Relaxed surfaces of TaO2Li (Cm)

Miller indices refer to the conventional cell with roughly a = 5.1 Å, b = 8.8 Å, c = 5.4 Å, beta = 108.5°. A slab's termination, or an adsorbate's site, needn't be the most stable one. Unless it was free, the lattice is the bulk crystal's, which may come from another functional.

A (131) slab (18 Li, 36 O and 18 Ta atoms), relaxed in r2SCAN with the first 24 atoms held:
72
Lattice="6.8796 0 0 3.0893 8.008 0 0 0 25.8277" pbc="T T F"
Ta 2.549 6.12 11.723
O 2.781 1.324 11.759
O 5.792 2.738 11.845
O 0.113 0.093 11.915
Li 0.904 2.029 11.86
O 1.77 4.109 11.93
Li 6.494 4.709 11.889
O 4.499 5.374 11.897
O 7.373 6.783 11.945
Li 5.345 7.423 11.947
Ta 4.868 0.862 11.958
Ta 3.751 3.229 11.968
Ta 3.185 1.511 13.86
O 6.506 4.722 13.896
Li 0.251 0.1 14.025
O 5.135 0.765 14.034
Li 4.629 5.428 13.996
O 2.637 6.137 13.981
O 1.129 2.174 14.081
Li 5.981 2.814 14.083
O 3.838 3.492 14.052
Ta 1.713 4.26 14.094
Ta 7.477 6.628 14.105
O 5.495 7.507 14.066
O 4.209 5.332 7.329
O 5.321 2.586 7.376
O 7.919 3.799 7.37
O 9.81 7.981 7.434
Li 3.317 3.001 7.589
Li 8.773 5.838 7.613
Li 4.509 0.469 7.7
O 2.424 1.171 7.71
O 6.794 6.539 7.677
Ta 7.287 1.942 7.832
Ta 6.05 4.547 7.845
Ta 4.857 7.237 7.896
Ta 5.608 2.695 9.621
O 8.996 5.881 9.646
Ta 4.261 5.379 9.749
O 4.871 0.662 9.81
Li 2.739 1.295 9.812
O 7.639 2.006 9.834
O 3.531 3.338 9.808
Li 7.102 6.638 9.793
Ta 3.083 7.85 9.775
Li 8.393 3.975 9.911
O 6.408 4.676 9.88
O 5.263 7.363 9.917
O 0.38 0.161 16.002
Li 5.285 0.842 16.022
O 5.974 2.846 16.05
Ta 6.889 4.91 16.019
O 4.719 5.467 16.041
O 3.246 1.513 16.096
Li 4.024 3.525 16.102
Li 2.791 6.252 16.108
O 2.075 4.219 16.183
O 7.717 6.945 16.213
Ta 5.554 7.506 16.243
Ta 1.185 2.175 16.257
Ta 6.343 2.862 18.046
Ta 4.983 5.731 18.035
Ta 0.759 0.328 18.082
O 4.368 3.682 18.119
Li 2.404 4.263 18.191
Li 3.535 1.763 18.253
O 6.843 4.857 18.306
Li 7.93 7.12 18.259
O 5.654 1.037 18.428
O 3.121 6.348 18.387
O 1.427 2.271 18.554
O 5.75 7.604 18.574

A (131) slab (18 Li, 36 O and 18 Ta atoms), relaxed in r2SCAN with the first 24 atoms held:
72
Lattice="6.8796 0 0 3.0893 8.008 0 0 0 25.8277" pbc="T T F"
Ta 2.549 6.12 11.723
O 2.781 1.324 11.759
O 5.792 2.738 11.845
O 0.113 0.093 11.915
Li 0.904 2.029 11.86
O 1.77 4.109 11.93
Li 6.494 4.709 11.889
O 4.499 5.374 11.897
O 7.373 6.783 11.945
Li 5.345 7.423 11.947
Ta 4.868 0.862 11.958
Ta 3.751 3.229 11.968
Ta 3.185 1.511 13.86
O 6.506 4.722 13.896
Li 0.251 0.1 14.025
O 5.135 0.765 14.034
Li 4.629 5.428 13.996
O 2.637 6.137 13.981
O 1.129 2.174 14.081
Li 5.981 2.814 14.083
O 3.838 3.492 14.052
Ta 1.713 4.26 14.094
Ta 7.477 6.628 14.105
O 5.495 7.507 14.066
O 4.21 5.37 7.31
O 5.309 2.617 7.366
O 7.922 3.826 7.377
O 6.709 0.001 7.462
Li 3.313 2.988 7.584
Li 8.769 5.81 7.615
Li 4.538 0.445 7.711
O 2.404 1.184 7.715
O 6.796 6.559 7.686
Ta 7.269 1.983 7.823
Ta 6.038 4.579 7.846
Ta 4.851 7.259 7.9
Ta 5.599 2.709 9.616
O 8.999 5.877 9.647
O 4.881 0.673 9.812
Li 2.732 1.302 9.809
O 7.624 1.999 9.821
O 3.519 3.333 9.81
Ta 4.266 5.37 9.75
Li 7.102 6.634 9.796
Ta 3.086 7.833 9.782
Li 8.388 3.982 9.908
O 6.414 4.681 9.887
O 5.266 7.358 9.922
O 0.361 0.128 16.001
Li 5.283 0.808 16.028
Ta 6.865 4.936 16.016
O 4.684 5.431 16.013
O 3.258 1.496 16.113
O 6.053 2.855 16.058
Li 4.036 3.493 16.092
Li 2.796 6.268 16.112
O 1.976 4.14 16.162
O 7.72 6.937 16.215
Ta 5.548 7.48 16.237
Ta 1.198 2.076 16.292
Ta 4.991 5.659 18.013
Ta 0.769 0.247 18.111
Ta 6.384 2.798 18.069
O 4.375 3.637 18.093
Li 2.383 4.278 18.191
Li 3.553 1.782 18.265
O 6.865 4.806 18.294
Li 7.905 7.097 18.273
O 5.657 0.992 18.44
O 3.113 6.269 18.355
O 1.447 2.189 18.586
O 5.733 7.497 18.618

A (010) slab (9 Li, 18 O and 9 Ta atoms), relaxed in r2SCAN with the first 12 atoms held:
36
Lattice="5.1199 0 0 -1.7055 5.2044 0 0 0 26.7774" pbc="T T F"
O 0.834 1.303 11.867
Li -0.835 2.565 11.936
O 2.55 4.003 11.927
Ta 0.75 5.199 12.078
Ta 0.19 0.004 13.389
O 3.442 1.298 13.389
Li 1.723 2.699 13.389
O -0.008 3.677 13.389
Ta 0.75 5.199 14.699
Li -0.835 2.565 14.841
O 0.834 1.303 14.91
O 2.55 4.003 14.851
O -0.076 4.233 7.497
Li 2.035 2.359 7.64
O 3.486 1.184 7.662
Ta 3.32 5.163 7.854
O 0.918 1.419 8.797
O 2.479 3.708 8.898
Li -0.808 2.502 9.023
Ta 0.742 5.144 9.104
Ta -1.581 5.15 10.368
O 3.439 1.19 10.509
Li 1.696 2.59 10.538
O 0.047 3.716 10.488
Li 1.696 2.59 16.239
O 3.439 1.19 16.268
O 0.047 3.716 16.289
Ta -1.581 5.15 16.41
Ta 0.742 5.144 17.673
Li -0.808 2.502 17.754
O 2.479 3.708 17.879
O 0.918 1.419 17.98
Ta 3.32 5.163 18.923
O 3.486 1.184 19.115
Li 2.035 2.359 19.138
O -0.076 4.233 19.281

A (10-1) slab (15 Li, 30 O and 15 Ta atoms), relaxed in r2SCAN with the first 12 atoms held:
60
Lattice="6.2244 0 0 0 8.8349 0 0 0 23.7024" pbc="T T F"
Ta 2.747 3.107 11.731
Ta 2.747 5.728 11.731
Li 6.011 0 11.775
O 1.33 1.462 11.752
O 4.356 1.521 11.797
O 4.378 4.417 11.841
O 4.356 7.314 11.797
O 1.33 7.373 11.752
Li 5.899 2.965 11.851
O 1.058 4.417 11.932
Li 5.899 5.87 11.851
Ta 2.916 0 11.972
O 1.622 1.453 7.245
O 1.622 7.381 7.245
Li 3.282 0 7.365
O 4.931 1.491 7.391
O 4.931 7.344 7.391
O 1.456 4.417 7.516
Li 3.404 2.96 7.64
Li 3.404 5.874 7.64
Ta 0.193 0 7.732
O 4.919 4.417 7.696
Ta 0.131 2.835 7.771
Ta 0.131 6 7.771
Ta 1.368 1.476 9.566
O 3.074 2.894 9.634
O 3.074 5.941 9.634
Ta 1.368 7.359 9.566
Li 4.591 4.417 9.675
O 2.96 0 9.815
O 5.976 0 9.81
Li 4.526 1.443 9.809
O 6.009 2.966 9.773
Ta 1.497 4.417 9.812
O 6.009 5.869 9.773
Li 4.526 7.391 9.809
O 5.88 0 13.774
Li 1.044 4.417 13.845
Ta 4.139 1.37 13.945
Li 1.026 1.466 13.902
O 2.624 2.939 13.876
O 5.777 2.935 13.85
O 2.624 5.896 13.876
O 5.777 5.9 13.85
Li 1.026 7.369 13.902
Ta 4.139 7.465 13.945
O 2.434 0 14.043
Ta 4.207 4.417 14.059
Ta 5.453 0 15.815
Ta 5.393 2.974 15.855
Ta 5.393 5.861 15.855
Li 2.177 0 16.032
O 0.67 1.468 16.04
O 0.67 7.367 16.04
Li 2.283 2.889 16.124
Li 2.283 5.945 16.124
O 4.023 1.473 16.319
O 0.561 4.417 16.28
O 3.907 4.417 16.327
O 4.023 7.362 16.319

A (001) slab (6 Li, 12 O and 6 Ta atoms), relaxed in r2SCAN with the first 9 atoms held:
24
Lattice="5.1056 0 0 -2.5384 4.4298 0 0 0 25.1744" pbc="T T F"
O 4.207 1.484 11.259
O 1.726 2.978 11.253
O -0.804 4.388 11.259
Li 3.431 0.006 12.52
Li -1.7 2.98 12.52
Li 0.864 1.491 12.654
O 2.563 4.423 13.632
O 2.544 1.474 13.958
O 0.014 2.94 13.958
Li 1.778 3.068 7.716
O 0.913 1.576 8.473
O 3.367 2.98 8.824
O 0.911 4.403 8.824
Ta 2.427 1.442 9.941
Ta 0.045 2.823 9.941
Ta 0.127 0.219 9.953
Ta 4.347 1.303 15.157
Ta 1.81 3.123 15.158
Ta -1.031 4.419 15.157
O 0.897 1.548 16.459
O 3.451 2.875 16.475
O 0.778 4.424 16.475
Li 2.554 1.471 17.426
Li 0.007 2.947 17.426
